Relaxed structures: Ti4GeN3

The amount of Sn in Ti4GeN3 was varied, by putting it in place of one Ge atom in cells of 48 and 32 atoms. In each cell the atoms and the lattice relaxed.

Ti4GeN3 (P63/mmc), relaxed in HISS:
{"group": "P6_3/mmc", "cell": {"a": 2.979, "c": 22.483}, "sites": [["Ge", "2c", "1/3", "2/3", 0.25], ["N", "2a", 0, 0, 0], ["N", "4f", "1/3", "2/3", 0.6072], ["Ti", "4e", 0, 0, 0.1578], ["Ti", "4f", "1/3", "2/3", 0.0553]]}

Sn substituting for Ge in Ti4GeN3 (P63/mmc), 16.7% Sn, relaxed in r2SCAN:
{"group": "P-62m", "cell": {"a": 5.217, "c": 22.856}, "sites": [["Ge", "2d", "1/3", "2/3", 0.5], ["Ge", "3f", 0, 0.3329, 0], ["N", "2e", 0, 0, 0.141], ["N", "4h", "1/3", "2/3", 0.1411], ["N", "6i", 0, 0.3309, 0.3547], ["N", "6i", 0, 0.6665, 0.2479], ["Sn", "1b", 0, 0, 0.5], ["Ti", "2e", 0, 0, 0.3026], ["Ti", "4h", "1/3", "2/3", 0.3021], ["Ti", "6i", 0, 0.3331, 0.1934], ["Ti", "6i", 0, 0.6607, 0.4043], ["Ti", "6i", 0, 0.6666, 0.0913]]}

Sn substituting for Ge in Ti4GeN3 (P63/mmc), 16.7% Sn, relaxed in PBEsol:
{"group": "P-62m", "cell": {"a": 5.177, "c": 22.755}, "sites": [["Ge", "2d", "1/3", "2/3", 0.5], ["Ge", "3f", 0, 0.333, 0], ["N", "2e", 0, 0, 0.1411], ["N", "4h", "1/3", "2/3", 0.1412], ["N", "6i", 0, 0.3311, 0.3549], ["N", "6i", 0, 0.6665, 0.248], ["Sn", "1b", 0, 0, 0.5], ["Ti", "2e", 0, 0, 0.3025], ["Ti", "4h", "1/3", "2/3", 0.3022], ["Ti", "6i", 0, 0.3332, 0.1936], ["Ti", "6i", 0, 0.6614, 0.4041], ["Ti", "6i", 0, 0.6666, 0.0918]]}

Sn substituting for Ge in Ti4GeN3 (P63/mmc), 16.7% Sn, relaxed in HSE06:
{"group": "P-62m", "cell": {"a": 5.184, "c": 22.782}, "sites": [["Ge", "2d", "1/3", "2/3", 0.5], ["Ge", "3f", 0, 0.3327, 0], ["N", "2e", 0, 0, 0.1414], ["N", "4h", "1/3", "2/3", 0.1415], ["N", "6i", 0, 0.3309, 0.3543], ["N", "6i", 0, 0.6665, 0.2479], ["Sn", "1b", 0, 0, 0.5], ["Ti", "2e", 0, 0, 0.3028], ["Ti", "4h", "1/3", "2/3", 0.3023], ["Ti", "6i", 0, 0.333, 0.1933], ["Ti", "6i", 0, 0.6608, 0.4039], ["Ti", "6i", 0, 0.6667, 0.0918]]}

Sn substituting for Ge in Ti4GeN3 (P63/mmc), 25% Sn, relaxed in r2SCAN:
{"group": "P-6m2", "cell": {"a": 3.017, "c": 45.769}, "sites": [["Ge", "1b", 0, 0, 0.5], ["Ge", "2h", "1/3", "2/3", 0.2529], ["N", "2g", 0, 0, 0.1827], ["N", "2g", 0, 0, 0.3232], ["N", "2h", "1/3", "2/3", 0.0761], ["N", "2h", "1/3", "2/3", 0.4297], ["N", "2i", "2/3", "1/3", 0.1294], ["N", "2i", "2/3", "1/3", 0.3765], ["Sn", "1a", 0, 0, 0], ["Ti", "2g", 0, 0, 0.1023], ["Ti", "2g", 0, 0, 0.4036], ["Ti", "2h", "1/3", "2/3", 0.1567], ["Ti", "2h", "1/3", "2/3", 0.3493], ["Ti", "2i", "2/3", "1/3", 0.0513], ["Ti", "2i", "2/3", "1/3", 0.2076], ["Ti", "2i", "2/3", "1/3", 0.2983], ["Ti", "2i", "2/3", "1/3", 0.4546]]}

Sn substituting for Ge in Ti4GeN3 (P63/mmc), 25% Sn, relaxed in PBEsol:
{"group": "P-6m2", "cell": {"a": 2.995, "c": 45.543}, "sites": [["Ge", "1b", 0, 0, 0.5], ["Ge", "2h", "1/3", "2/3", 0.2529], ["N", "2g", 0, 0, 0.1826], ["N", "2g", 0, 0, 0.3231], ["N", "2h", "1/3", "2/3", 0.0759], ["N", "2h", "1/3", "2/3", 0.4297], ["N", "2i", "2/3", "1/3", 0.1293], ["N", "2i", "2/3", "1/3", 0.3764], ["Sn", "1a", 0, 0, 0], ["Ti", "2g", 0, 0, 0.1022], ["Ti", "2g", 0, 0, 0.4035], ["Ti", "2h", "1/3", "2/3", 0.1565], ["Ti", "2h", "1/3", "2/3", 0.3493], ["Ti", "2i", "2/3", "1/3", 0.0514], ["Ti", "2i", "2/3", "1/3", 0.2072], ["Ti", "2i", "2/3", "1/3", 0.2985], ["Ti", "2i", "2/3", "1/3", 0.4543]]}

Sn substituting for Ge in Ti4GeN3 (P63/mmc), 25% Sn, relaxed in HSE06:
{"group": "P-6m2", "cell": {"a": 2.998, "c": 45.623}, "sites": [["Ge", "1b", 0, 0, 0.5], ["Ge", "2h", "1/3", "2/3", 0.2529], ["N", "2g", 0, 0, 0.1824], ["N", "2g", 0, 0, 0.3235], ["N", "2h", "1/3", "2/3", 0.0762], ["N", "2h", "1/3", "2/3", 0.4295], ["N", "2i", "2/3", "1/3", 0.1293], ["N", "2i", "2/3", "1/3", 0.3765], ["Sn", "1a", 0, 0, 0], ["Ti", "2g", 0, 0, 0.1021], ["Ti", "2g", 0, 0, 0.4038], ["Ti", "2h", "1/3", "2/3", 0.1566], ["Ti", "2h", "1/3", "2/3", 0.3492], ["Ti", "2i", "2/3", "1/3", 0.0514], ["Ti", "2i", "2/3", "1/3", 0.2072], ["Ti", "2i", "2/3", "1/3", 0.2987], ["Ti", "2i", "2/3", "1/3", 0.4544]]}

Sn substituting for Ge in Ti4GeN3 (P63/mmc), 25% Sn, relaxed in HISS:
{"group": "P-6m2", "cell": {"a": 2.987, "c": 45.443}, "sites": [["Ge", "1b", 0, 0, 0.5], ["Ge", "2h", "1/3", "2/3", 0.2529], ["N", "2g", 0, 0, 0.1824], ["N", "2g", 0, 0, 0.3235], ["N", "2h", "1/3", "2/3", 0.0764], ["N", "2h", "1/3", "2/3", 0.4295], ["N", "2i", "2/3", "1/3", 0.1294], ["N", "2i", "2/3", "1/3", 0.3765], ["Sn", "1a", 0, 0, 0], ["Ti", "2g", 0, 0, 0.1021], ["Ti", "2g", 0, 0, 0.4039], ["Ti", "2h", "1/3", "2/3", 0.1568], ["Ti", "2h", "1/3", "2/3", 0.3491], ["Ti", "2i", "2/3", "1/3", 0.0513], ["Ti", "2i", "2/3", "1/3", 0.2074], ["Ti", "2i", "2/3", "1/3", 0.2985], ["Ti", "2i", "2/3", "1/3", 0.4545]]}
